Relaxed surfaces of YAu7Hf2 (P4/mmm)

Miller indices refer to the conventional cell with roughly a = 3.6 Å, c = 14.7 Å. A slab's termination, or an adsorbate's site, needn't be the most stable one. Unless it was free, the lattice is the bulk crystal's, which may come from another functional.

A (110) slab with O added as an adsorbate (21 Au, 6 Hf, 1 O and 3 Y atoms), relaxed in r2SCAN with the first 20 atoms held:
31
Lattice="5.0651 0 0 0 14.8334 0 0 0 20.3651" pbc="T T F"
Y 0 0 6.187
Au 2.533 1.588 6.332
Au 2.533 13.246 6.332
Au 0 3.084 6.43
Au 2.533 7.417 6.357
Au 0 11.75 6.43
Hf 2.533 4.483 6.506
Au 0 5.945 6.512
Au 0 8.888 6.512
Hf 2.533 10.351 6.506
Y 2.533 0 8.933
Au 0 1.481 8.933
Au 2.533 3.06 8.933
Hf 0 4.435 8.933
Au 2.533 5.96 8.933
Au 0 7.417 8.933
Au 2.533 8.873 8.933
Hf 0 10.398 8.933
Au 2.533 11.774 8.933
Au 0 13.353 8.933
Au 0 5.975 11.265
Hf 2.533 10.333 11.342
Au 0 3.084 11.407
Au 0 8.927 11.368
Au 0 11.768 11.416
Au 2.533 1.544 11.504
Au 2.533 13.251 11.531
Hf 2.533 4.52 11.578
Y 0 14.824 11.673
Au 2.533 7.735 12.076
O 2.533 5.59 13.032

A (110) slab with O added as an adsorbate (21 Au, 6 Hf, 1 O and 3 Y atoms), relaxed in r2SCAN with the first 20 atoms held:
31
Lattice="5.0651 0 0 0 14.8334 0 0 0 20.3651" pbc="T T F"
Y 0 0 6.187
Au 2.533 1.588 6.332
Au 2.533 13.246 6.332
Au 0 3.084 6.43
Au 2.533 7.417 6.357
Au 0 11.75 6.43
Hf 2.533 4.483 6.506
Au 0 5.945 6.512
Au 0 8.888 6.512
Hf 2.533 10.351 6.506
Y 2.533 0 8.933
Au 0 1.481 8.933
Au 2.533 3.06 8.933
Hf 0 4.435 8.933
Au 2.533 5.96 8.933
Au 0 7.417 8.933
Au 2.533 8.873 8.933
Hf 0 10.398 8.933
Au 2.533 11.774 8.933
Au 0 13.353 8.933
Au 0 3.094 11.325
Au 0 8.886 11.348
Au 2.533 1.48 11.423
Au 0 5.966 11.358
Hf 2.533 10.333 11.371
Au 0 11.731 11.439
Au 2.533 7.452 11.517
Au 2.533 13.193 11.549
Y 0 14.765 11.676
Hf 2.533 4.475 11.805
O 2.533 3.783 13.429

A (110) slab (21 Au, 6 Hf and 3 Y atoms), relaxed in r2SCAN with the first 20 atoms held:
30
Lattice="5.0651 0 0 0 14.8334 0 0 0 20.3651" pbc="T T F"
Y 0 0 6.187
Au 2.533 1.588 6.332
Au 2.533 13.246 6.332
Au 0 3.084 6.43
Au 2.533 7.417 6.357
Au 0 11.75 6.43
Hf 2.533 4.483 6.506
Au 0 5.945 6.512
Au 0 8.888 6.512
Hf 2.533 10.351 6.506
Y 2.533 0 8.933
Au 0 1.481 8.933
Au 2.533 3.06 8.933
Hf 0 4.435 8.933
Au 2.533 5.96 8.933
Au 0 7.417 8.933
Au 2.533 8.873 8.933
Hf 0 10.398 8.933
Au 2.533 11.774 8.933
Au 0 13.353 8.933
Au 0 3.083 11.437
Hf 2.533 4.48 11.365
Au 0 5.941 11.351
Au 0 8.886 11.352
Hf 2.533 10.352 11.366
Au 0 11.746 11.442
Au 2.533 1.587 11.529
Au 2.533 7.412 11.513
Au 2.533 13.245 11.533
Y 0 -0.001 11.679
